Relaxed point defects in CuIr3Be4 (Im-3m)

Each is one defect in a periodic cell, named by the atoms that it adds and removes. Nearby atoms may have rearranged, and its site needn't be the most stable one. Unless it was free, the lattice is the bulk crystal's, which may come from another functional.

One interstitial H atom (Be8Cu2HIr6), relaxed in r2SCAN with the lattice free:
17
Lattice="-5.5486 0 -0.0167 0 -5.5827 0 0.0167 0 5.5486" pbc="T T T"
Ir -2.815 -2.815 0.037
Ir 0 -2.815 0.033
Cu -0.012 -0.024 0.02
Be -4.192 -4.261 1.372
Be -1.395 -4.203 1.393
Be -4.192 -1.369 1.372
Be -1.395 -1.427 1.393
Ir -5.528 -2.815 2.75
Cu -2.819 -2.815 2.746
Ir -2.821 -0.024 2.744
Ir -0.031 -0.024 2.815
H -1.569 -0.024 3.996
Be -4.172 -4.203 4.17
Be -1.398 -3.996 4.166
Be -1.398 -1.634 4.166
Be -4.172 -1.427 4.17
Ir -2.75 -0.024 5.533
